Relaxed structures: In0.5Ga0.5As/In0.5Al0.4375Ga0.0625As on InP(001)

Each layer is strained to the substrate's lattice, and an alloy is one quasirandom cell.

A superlattice of the two layers (Al11As48Ga13In24), relaxed in r2SCAN:
96
Lattice="8.3226 0 0 0 8.3226 0 0 0 35.1005" pbc="T T T"
Ga 8.32 4.203 0.646
Ga 4.16 4.193 0.681
Ga 4.162 8.282 0.678
In 8.314 8.289 0.696
As 2.072 4.168 2.002
As 6.244 4.263 2.043
As 2.192 0.001 2.118
As 6.125 8.216 2.161
In 2.123 2.125 3.626
In 6.205 2.116 3.583
In 2.113 6.206 3.628
Ga 6.198 6.198 3.576
As 8.198 6.24 4.998
As 8.314 2.074 5.117
As 4.278 6.134 5.12
As 4.177 2.192 5.238
Ga 4.209 4.201 6.641
In 8.282 4.196 6.626
In 4.204 8.289 6.636
In 8.273 8.279 6.633
As 2.186 4.267 8.038
As 6.14 4.164 8.161
As 2.076 8.212 8.151
As 6.24 0.005 8.274
Ga 2.121 6.203 9.546
In 2.115 2.112 9.554
Ga 6.204 2.118 9.577
Ga 6.212 6.212 9.562
As 0.002 6.132 10.862
As 8.217 2.193 10.968
As 4.169 6.242 10.971
As 4.265 2.072 11.077
Ga 4.196 4.191 12.37
Ga 8.28 4.199 12.376
Ga 4.207 8.284 12.405
In 8.285 8.29 12.363
As 2.088 4.164 13.658
As 2.174 0.003 13.765
As 6.223 4.262 13.8
As 6.158 8.218 13.906
In 2.119 2.119 15.284
In 6.205 2.111 15.332
In 2.113 6.209 15.281
Ga 6.201 6.206 15.32
As 8.234 6.149 16.716
As 0.022 2.172 16.833
As 4.244 6.226 16.83
As 4.138 2.088 16.946
Al 0.001 4.195 18.205
Al 4.163 4.19 18.235
In 0.007 8.285 18.246
Al 4.162 8.288 18.224
As 6.249 4.166 19.546
As 2.078 4.278 19.586
As 6.128 0.001 19.664
As 2.202 8.215 19.707
In 2.116 2.121 21.124
Al 2.115 6.208 21.127
In 6.204 2.122 21.175
In 6.207 6.206 21.179
As 0.121 6.24 22.55
As 0.012 2.078 22.667
As 4.035 6.126 22.665
As 4.147 2.189 22.783
In 0.046 4.197 24.184
Al 4.122 4.196 24.183
In 0.047 8.281 24.183
In 4.119 8.284 24.179
As 6.138 4.268 25.587
As 2.197 4.164 25.713
As 6.244 8.216 25.699
As 2.083 0.002 25.826
Al 2.114 2.114 27.113
In 6.205 2.113 27.108
Al 2.11 6.213 27.104
Ga 6.203 6.207 27.098
As 0.002 6.125 28.406
As 0.109 2.195 28.513
As 4.151 6.245 28.522
As 4.046 2.075 28.628
Al 0.038 4.194 29.926
Al 4.129 4.19 29.916
In 0.043 8.288 29.906
Al 4.126 8.292 29.945
As 6.234 4.165 31.192
As 6.154 0.006 31.306
As 2.097 4.274 31.335
As 2.177 8.219 31.45
In 6.207 2.123 32.826
In 6.21 6.209 32.824
In 2.114 2.119 32.872
Al 2.113 6.21 32.864
As 0.087 6.159 34.258
As 8.3 2.173 34.376
As 4.076 6.226 34.364
As 4.184 2.087 34.48
